Relaxed structures: amorphous Al70Si30 oxynitride with 30% N

A learned potential made each cell by melting and quenching, and DFT then relaxed it at 0 K.

A cell of the glass, with its volume free (Al30N18O42Si12), relaxed in r2SCAN+rVV10:
102
Lattice="10.4141 0 0 0 10.4141 0 0 0 10.4141" pbc="T T T"
O 3.792 0.865 0.065
Al 1.275 8.236 0.079
Si 6.857 5.827 0.245
Si 2.408 0.108 0.305
O 1.342 1.401 0.304
Si 7.636 0.849 0.418
Si 2.107 2.861 0.449
O 0.734 3.868 0.46
O 5.971 7.187 0.535
Si 6.519 3.673 1.294
N 7.443 2.239 1.405
Al 1.156 5.373 1.366
Si 8.902 8.784 1.408
O 4.874 9.225 1.364
N 7.641 9.884 1.412
N 2.043 9.405 1.538
N 7.527 5.043 1.621
O 2.749 2.766 1.933
O 2.82 5.292 1.869
O 8.007 7.557 2.106
Al 6.293 8.384 2.13
N 5.266 3.67 2.497
Si 3.613 4.033 2.536
O 10.391 6.007 2.47
Al 8.594 6.013 2.637
Al 3.7 8.881 2.719
O 9.794 9.167 2.798
Al 7.838 2.013 3.146
O 4.857 7.488 3.11
Al 1.089 9.504 3.095
O 0.504 3.626 3.428
O 9.311 1.196 3.638
O 2.221 8.334 3.826
O 6.755 8.887 3.897
Al 8.38 9.954 3.908
O 6.919 0.801 3.978
N 4.252 10.144 3.99
Al 0.166 5.212 4.097
O 1.367 0.514 4.157
Al 0.362 2.039 4.155
O 3.438 4.228 4.174
Al 5.797 3.803 4.255
O 7.585 3.291 4.368
O 8.876 5.89 4.414
O 6.204 5.474 4.628
Si 5.803 10.15 4.594
Al 5.252 6.994 4.731
Al 2.89 0.038 5.134
N 1.283 5.789 5.406
Si 2.82 5.036 5.479
Al 2.254 7.641 5.46
O 8.789 9.336 5.487
O 5.168 2.69 5.563
O 10.28 2.887 5.739
Al 7.557 6.077 5.652
N 3.787 6.431 5.747
Al 8.553 3.305 5.856
O 0.563 8.099 5.959
O 2.777 1.398 6.187
O 2.851 9.13 6.334
N 5.989 10.314 6.271
N 6.287 7.28 6.42
Si 3.811 2.53 6.622
N 2.794 3.877 6.724
O 8.293 4.848 6.709
Si 9.797 8.976 6.651
Al 6.141 1.617 6.76
O 7.824 2.13 6.983
Al 1.029 3.33 7.077
Al 0.56 6.503 7.087
Al 5.005 6.085 7.166
Al 6.22 8.907 7.422
O 5.89 4.579 7.541
O 10.046 10.224 7.602
O 9.532 7.559 7.682
O 1.998 7.223 7.924
N 4.768 2.139 8.006
O 0.47 4.917 7.97
Al 2.902 8.891 8.092
N 0.279 2.315 8.401
Al 7.463 4.748 8.378
Al 8.796 1.938 8.463
O 7.567 8.859 8.586
N 4.724 9.203 8.636
O 4.103 5.701 8.653
Al 0.374 0.565 9.042
Al 4.682 3.934 8.951
O 8.542 3.568 9.14
Si 8.626 7.769 9.125
Al 4.918 0.651 9.168
Al 10.27 3.898 9.309
Al 2.61 6.255 9.308
N 1.748 9.739 9.315
N 7.912 6.241 9.374
O 6.59 0.971 9.585
O 3.047 3.599 9.78
O 9.066 0.882 9.883
N 6.022 4.34 10.177
O 3.135 7.674 10.206
O 1.144 6.37 10.342
Al 4.758 8.306 10.282
N 9.714 8.341 10.41

A cell of the glass, with its volume free (Al28N18O41Si13), relaxed in r2SCAN+rVV10:
100
Lattice="10.4556 0 0 0 10.4556 0 0 0 10.4556" pbc="T T T"
N 3.979 8.977 0.276
Al 7.885 6.884 0.366
N 1.319 8.194 0.518
Si 1.58 6.486 0.619
O 7.311 3.318 0.721
O 4.298 4.129 0.697
O 6.28 10.165 0.653
Al 3.716 0.366 0.793
Al 6.342 1.614 0.89
Al 4.667 7.282 0.853
N 10.321 10.347 1.042
O 9.73 3.861 1.653
Si 8.166 4.2 1.842
N 4.63 1.679 1.896
N 7.815 5.845 1.858
O 2.247 3.171 2.043
Si 3.881 3.268 2.013
O 1.636 5.975 2.131
Al 1.122 9.533 2.057
O 2.605 -0.001 2.165
O 7.48 1.033 2.222
Al 0.883 4.203 2.203
Al 6.733 9.881 2.322
O 5.171 7.319 2.525
O 7.721 8.482 2.822
Al 6.855 6.856 2.964
O 5.177 9.755 3.194
Al 3.877 0.513 3.344
O 7.637 3.571 3.321
O 4.399 4.076 3.352
N 0.649 8.485 3.588
Al 7.981 1.752 3.699
O 0.712 4.796 3.855
Al 1.55 6.474 3.926
Al 4.465 8.278 4.034
Al 9.167 8.695 4.021
O 9.681 2.328 4.197
O 3.399 6.694 4.337
O 3.107 9.357 4.522
Al 4.536 5.264 4.608
N 6.328 6.087 4.594
O 6.513 1.229 4.674
N 8.732 10.395 4.672
O 3.702 1.575 4.753
Al 7.442 4.555 4.815
N 1.085 0.591 4.914
Si 1.471 9.389 4.873
Al 0.113 3.724 5.069
Si 9.939 1.008 5.229
N 8.565 7.504 5.277
O 6.079 8.694 5.343
Al 5.233 2.143 5.44
O 6.178 3.659 5.593
O 0.9 6.512 5.603
Al 7.118 10.288 5.649
Si 6.941 7.301 5.698
N 9.044 4.569 5.815
Al 2.271 1.65 5.855
N 1.599 3.361 6.136
Al 9.637 6.315 6.084
O 4.061 4.596 6.242
N 0.982 8.847 6.403
O 9.629 1.798 6.615
Si 2.593 4.409 6.989
O 7.141 0.543 7.206
N 4.849 2.047 7.23
Al 8.898 3.286 7.174
O 6.723 6.814 7.198
Si 1.373 7.256 7.156
Al 5.587 3.744 7.348
O 2.082 0.803 7.494
O 2.299 5.92 7.516
O 10.283 6.631 7.768
Si 1.35 9.771 7.819
O 7.288 3.456 7.9
Si 5.825 0.96 8.116
N 2.247 8.358 8.324
O 5.283 9.914 8.402
O 2.863 3.734 8.539
O 9.567 3.768 8.706
O 5.259 4.974 8.65
Al 6.51 6.213 8.775
Al 2.412 1.984 8.904
N 0.168 10.02 9.008
Al 9.811 5.439 9.052
O 8.113 5.784 9.437
O 6.307 1.766 9.525
Al 7.882 2.863 9.501
Al 3.814 4.815 9.667
O 3.566 1.147 9.78
O 8.831 1.486 9.879
O 0.996 2.052 9.883
Si 2.761 8.195 9.888
Al 5.643 9.137 9.856
Si 10.307 0.965 10.109
N 6.162 7.368 10.196
O 0.558 5.574 10.287
N 3.18 6.491 10.357
Si 10.31 9.038 10.378
O 9.099 8.025 10.454

A cell of the glass, with its volume free (Al30N18O42Si12), relaxed in r2SCAN+rVV10:
102
Lattice="10.3934 0 0 0 10.3934 0 0 0 10.3934" pbc="T T T"
O 2.538 4.377 0.23
O 4.046 9.014 0.25
O 7.986 4.384 0.415
N 1.101 8.669 0.419
O 9.492 0.331 0.486
Si 0.666 10.373 0.534
Al 4.045 5.307 0.577
N 4.983 3.758 0.962
Al 5.357 9.826 1.007
O 7.096 9.45 1.103
O 8.857 7.282 1.207
Al 8.071 0.513 1.46
Al 6.739 3.703 1.536
Al 8.637 5.566 1.57
O 2.351 2.322 1.703
N 7.024 1.964 1.88
O 10.204 4.986 1.964
O 1.181 0.031 2.157
O 4.589 6.11 2.217
Al 1.715 8.677 2.201
Al 3.618 3.421 2.269
O 7.118 5.21 2.522
Al 7.991 8.422 2.485
O 5.02 0.198 2.626
O 2.514 4.911 2.696
O 6.421 7.742 2.844
Si 0.957 5.477 2.934
O 3.366 8.492 2.903
O 8.625 10.084 2.956
Al 1.493 1.538 3.081
Si 5.918 1.551 3.119
Si 5.987 6.258 3.145
N 1.297 7.14 3.129
Al 3.188 6.645 3.23
N 4.758 2.754 3.561
O 0.101 2.475 3.738
O 8.801 7.599 3.91
Al 4.024 9.719 4.068
N 2.819 1.027 4.359
O 6.806 1.185 4.425
O 0.631 4.899 4.449
Al 8.928 0.344 4.548
O 8.563 4.305 4.73
O 0.316 0.052 4.768
Si 9.979 3.578 4.811
N 5.731 5.811 4.756
Si 3.839 2.36 4.955
Al 1.567 7.633 5.013
N 2.963 6.297 5.071
O 5.39 9.324 5.079
O 2.825 3.529 5.359
N 2.599 9.101 5.439
Si 1.753 0.193 5.499
Si 8.999 7.828 5.492
Al 7.296 5.137 5.626
O 8.737 1.625 5.794
Al 1.867 4.861 5.835
O 8.411 9.434 5.796
Si 4.458 6.142 5.855
Al 6.799 1.929 6.026
N 0.125 7.46 6.083
Al 6.28 8.364 6.171
N 4.77 1.981 6.341
O 0.292 3.585 6.336
N 7.718 6.973 6.381
O 6.696 3.692 6.459
N 4.773 7.472 6.907
N 1.855 0.924 7.034
Al 3.463 8.766 7.02
Al 8.779 0.445 7.183
O 4.505 5.045 7.163
O 1.712 5.646 7.411
O 7.078 0.877 7.532
Al 5.143 3.421 7.499
Al 3.558 1.285 7.62
Al 0.71 7.179 7.786
Si 10.185 3.432 7.909
O 4.343 10.077 7.859
O 6.827 8.774 8.015
O 10.078 9.912 7.961
O 9.817 1.853 8.136
O 8.961 4.413 8.147
Si 7.672 7.31 8.137
O 2.156 8.312 8.167
Si 0.727 0.724 8.276
Al 4.949 6.39 8.407
Al 5.984 10.28 8.502
O 9.152 7.595 8.749
N 3.744 2.554 8.902
O 6.286 3.298 8.93
O 1.053 3.624 8.911
N 6.704 6.161 8.881
Al 7.518 4.538 9.11
Al 1.985 5.249 9.168
O 0.712 6.424 9.521
N 3.585 6.434 9.619
N 1.454 0.941 9.797
Al 2.778 8.149 9.851
Al 5.176 2.438 10.017
O 5.68 0.696 10.062
Al 2.225 2.653 10.091
Al 10.046 7.577 10.309

A cell of the glass, with its volume free (Al27N17O39Si12), relaxed in r2SCAN+rVV10:
95
Lattice="10.2828 0 0 0 10.2828 0 0 0 10.2828" pbc="T T T"
O 1.849 2.978 0.067
Si 8.061 5.314 0.051
Al 1.755 1.314 0.245
O 9.689 4.217 0.183
Al 4.927 6.499 0.206
N 6.476 0.941 0.324
N 3.128 7.29 0.409
Al 3.765 9.024 0.702
O 5.429 8.434 0.765
Si 9.464 7.85 0.928
N 8.422 9.24 0.915
Al 7.236 2.459 1.087
O 7.279 4.267 1.158
N 8.88 6.349 1.159
Al 6.608 9.656 1.2
O 0.851 0.533 1.538
O 4.717 5.299 1.607
Al 10.132 5.079 1.719
O 0.467 8.203 1.808
O 1.563 5.547 1.889
Al 2.037 7.421 1.942
Al 9.424 0.146 1.98
O 8.789 1.869 1.995
O 2.89 9.101 2.221
O 5.926 2.694 2.418
Al 6.062 4.47 2.417
Al 3.195 5.263 2.57
Al 2.008 0.127 2.863
O 0.938 2.824 2.94
O 9.197 4.338 2.995
O 6.179 10.193 3.002
O 3.329 1.342 3.146
Si 9.611 2.828 3.215
O 3.187 6.858 3.271
Al 5.149 1.437 3.407
O 8.732 9.818 3.616
O 3.517 4.018 3.805
Al 2.348 2.682 3.901
O 0.897 0.297 4.158
O 6.059 5.036 4.151
Si 7.178 9.493 4.19
O 0.783 7.026 4.328
O 6.809 7.938 4.349
O 9.169 2.12 4.573
Al 2.41 7.473 4.7
Al 9.562 0.473 4.995
Al 4.913 3.881 5.019
Al 7.058 6.322 5
N 5.334 2.112 5.098
O 8.686 5.985 5.126
O 2.664 9.178 5.19
Si 10.247 6.134 5.409
O 0.634 4.652 5.492
O 2.031 2.26 5.568
N 7.168 0.039 5.669
Al 1.812 0.429 5.823
O 3.295 6.933 6.077
Si 6.493 1.588 6.214
Al 1.048 3.38 6.544
N 0.121 0.325 6.584
O 4.424 4.571 6.552
O 7.425 2.839 6.684
O 6.447 6.183 6.759
O 0.171 6.938 6.796
Al 3.348 8.706 6.776
Al 4.67 6.443 7.009
O 5.032 8.332 7.133
Al 6.492 9.341 7.169
N 3.027 0.297 7.322
N 5.964 0.834 7.814
O 2.131 3.96 7.823
N 10.119 2.886 7.922
Al 8.381 3.613 7.941
Si 9.989 1.136 7.967
Si 3.719 4.224 8.031
N 7.59 8.227 8.092
Si 7.235 6.583 8.24
N 2.278 8.242 8.293
Al 10.086 6.637 8.405
Al 4.231 1.19 8.467
N 8.592 5.461 8.485
N 8.577 0.608 8.698
O 4.356 2.918 8.679
N 3.928 5.84 8.683
Si 2.243 9.876 8.661
O 0.889 0.527 9.09
Si 7.082 1.308 9.081
O 1.181 5.833 9.228
Si 2.551 6.808 9.178
Al 8.593 9.181 9.23
O 7.464 2.902 9.332
Al 0.822 3.92 9.335
O 9.908 8.012 9.552
N 6.56 6.1 9.73
N 3.254 0.228 9.966
